Relaxed surfaces of In3Ge3Na2 (P63cm)

Miller indices refer to the conventional cell with roughly a = 7.8 Å, c = 7.3 Å. A slab's termination, or an adsorbate's site, needn't be the most stable one. Unless it was free, the lattice is the bulk crystal's, which may come from another functional.

A (10-12) slab (24 Ge, 24 In and 16 Na atoms), relaxed in r2SCAN with the first 28 atoms held:
64
Lattice="7.8662 0 0 0 15.447 0 0 0 27.2701" pbc="T T F"
Na 3.933 2.085 11.544
In 1.206 6.988 11.472
Na 0 9.808 11.544
In 2.727 14.712 11.472
Ge 2.681 4.75 11.714
Ge 1.252 12.474 11.714
In 5.455 5.146 12.456
In 6.345 12.87 12.456
Na 0 0.082 12.614
Na 3.933 7.805 12.614
Ge 6.526 2.702 12.808
Ge 5.274 10.426 12.808
In 1.206 3.304 13.44
In 2.727 11.028 13.44
Ge 2.593 0.789 13.83
Ge 1.341 8.513 13.83
In 5.139 0.98 14.682
In 6.66 8.703 14.682
Na 3.933 3.8 14.754
Na 0 11.523 14.754
Ge 5.185 6.465 14.924
Ge 6.614 14.188 14.924
In 2.411 6.861 15.666
In 1.522 14.585 15.666
Na 0 1.797 15.824
Na 3.933 9.52 15.824
Ge 1.341 4.417 16.018
Ge 2.593 12.14 16.018
Ge 5.894 2.478 7.696
Ge 5.905 10.202 7.696
Na 7.716 7.641 8.052
Na 4.084 15.365 8.052
In 3.36 2.97 8.285
In 0.573 10.694 8.285
In 6.785 4.534 9.127
Na 3.75 6.145 9.143
In 5.014 12.258 9.127
Na 0.183 13.869 9.143
Ge 1.604 1.037 9.515
Ge 2.329 8.76 9.515
Ge 1.404 3.643 9.858
Ge 2.529 11.366 9.858
In 6.772 1.464 10.131
In 5.028 9.187 10.131
Ge 6.486 6.769 10.6
Ge 5.314 14.492 10.6
In 6.659 5.064 16.714
In 5.14 12.788 16.714
Ge 5.285 2.55 17.132
Ge 6.514 10.274 17.132
In 2.661 2.421 17.44
In 1.272 10.145 17.44
Na 3.829 5.257 18.184
Na 0.104 12.98 18.184
Ge 1.059 0.458 18.253
Ge 2.875 8.182 18.253
In 6.112 0.432 18.462
In 5.687 8.156 18.462
In 0.904 6.711 19.016
In 3.029 14.434 19.016
Na 7.77 3.244 19.19
Na 4.03 10.968 19.19
Ge 6.412 5.876 19.517
Ge 5.387 13.599 19.517

A (10-12) slab (24 Ge, 24 In and 16 Na atoms), relaxed in r2SCAN with the first 24 atoms held:
64
Lattice="7.8662 0 0 0 15.447 0 0 0 27.66" pbc="T T F"
Na 3.933 0.37 11.934
In 6.66 5.274 11.862
Na 0 8.093 11.934
In 5.139 12.997 11.862
Ge 5.185 3.035 12.104
Ge 6.614 10.759 12.104
In 2.411 3.432 12.846
In 1.522 11.155 12.846
Na 3.933 6.091 13.004
Na 0 13.814 13.004
Ge 1.341 0.987 13.198
Ge 2.593 8.711 13.198
In 6.66 1.59 13.83
In 5.139 9.313 13.83
Ge 6.526 6.798 14.22
Ge 5.274 14.522 14.22
Na 3.933 2.085 15.144
In 1.206 6.988 15.072
Na 0 9.808 15.144
In 2.727 14.712 15.072
Ge 2.681 4.75 15.314
Ge 1.252 12.474 15.314
In 5.455 5.146 16.056
In 6.345 12.87 16.056
Na 2.306 13.648 7.331
Ge 5.334 10.835 7.502
Ge 1.725 0.958 8.102
In 5.368 13.347 8.295
In 4.344 0.674 8.462
Na 7.817 6.354 8.529
Ge 1.154 9.031 8.793
In 3.104 10.816 9.032
Na 3.944 4.193 9.444
In 0.767 2.9 9.609
In 6.213 9.346 9.672
Na 0.046 11.93 9.67
Ge 5.294 6.828 9.955
Ge 6.136 1.89 10.091
Ge 6.519 14.823 10.259
In 2.808 7.669 10.503
In 1.329 15.159 10.532
Ge 2.629 12.748 10.949
Ge 1.345 5.108 10.991
Na 0.054 0.023 16.149
Na 3.833 7.818 16.181
Ge 6.524 2.682 16.568
Ge 5.164 10.488 16.65
In 1.264 3.109 16.804
In 2.55 11.033 17.163
Ge 1.254 8.436 17.558
Ge 2.58 0.818 17.665
In 6.491 8.289 17.744
In 5.209 0.576 17.809
In 1.73 5.857 18.316
Ge 5.097 6.223 18.676
Ge 6.768 14.093 18.687
Na 3.968 3.477 18.808
Ge 6.933 4.498 18.78
Na 7.767 11.007 18.87
In 1.645 14.105 18.931
In 4.905 12.277 19.108
Na 7.813 1.658 19.498
Na 3.535 8.866 19.549
Ge 2.493 11.842 19.921

A (0001) slab (12 Ge, 12 In and 8 Na atoms), relaxed in r2SCAN with the first 11 atoms held:
32
Lattice="7.8662 0 0 -3.9331 6.8123 0 0 0 27.9849" pbc="T T F"
Ge 2.681 0 12.455
Ge -1.341 2.322 12.455
Ge 2.593 4.49 12.455
In 5.455 0 13.296
In 1.206 2.088 13.296
In -2.727 4.724 13.296
Na 3.933 2.271 14.689
Na 0 4.542 14.689
Ge 5.185 0 16.094
Ge 1.341 2.322 16.094
Ge -2.593 4.49 16.094
Na 3.933 2.271 7.37
Na 0 4.542 7.37
Ge 5.136 0 8.821
Ge 1.365 2.364 8.821
Ge -2.568 4.448 8.821
In 2.323 0 9.625
In -1.161 2.012 9.625
In 2.772 4.801 9.625
Na 3.933 2.271 11.022
Na 0 4.542 11.022
In 2.404 0 16.928
In -1.202 2.082 16.928
In 2.731 4.73 16.928
Na 3.933 2.271 18.265
Na 0 4.542 18.265
Ge 2.641 0 19.807
Ge -1.32 2.287 19.807
Ge 2.613 4.525 19.807
In 5.301 0 20.204
In 1.282 2.221 20.204
In -2.651 4.591 20.204

A (10-10) slab (12 Ge, 12 In and 8 Na atoms), relaxed in r2SCAN:
32
Lattice="7.2787 0 0 0 7.8662 0 0 0 26.2761" pbc="T T F"
Na 1.259 0.107 7.248
Na 4.898 7.759 7.248
Ge 6.459 2.487 7.339
Ge 2.82 5.379 7.339
In 3.964 3.119 8.108
In 0.325 4.747 8.108
Ge 2.755 1.246 9.666
In 7.221 1.512 9.729
In 3.582 6.354 9.729
Ge 6.395 6.62 9.666
In 3.605 2.713 11.809
In 7.244 5.153 11.809
Na 1.364 0.014 11.99
Na 5.003 7.852 11.99
Ge 6.423 2.584 12.083
Ge 2.784 5.283 12.083
Ge 2.784 1.35 14.193
Ge 6.423 6.517 14.193
Na 1.364 3.947 14.286
Na 5.003 3.919 14.286
In 7.244 1.22 14.467
In 3.605 6.646 14.467
In 3.582 2.421 16.547
In 7.221 5.445 16.547
Ge 6.395 2.687 16.61
Ge 2.755 5.179 16.61
In 0.325 0.814 18.169
In 3.964 7.052 18.169
Ge 2.82 1.446 18.937
Ge 6.459 6.42 18.937
Na 4.898 3.826 19.028
Na 1.259 4.04 19.028
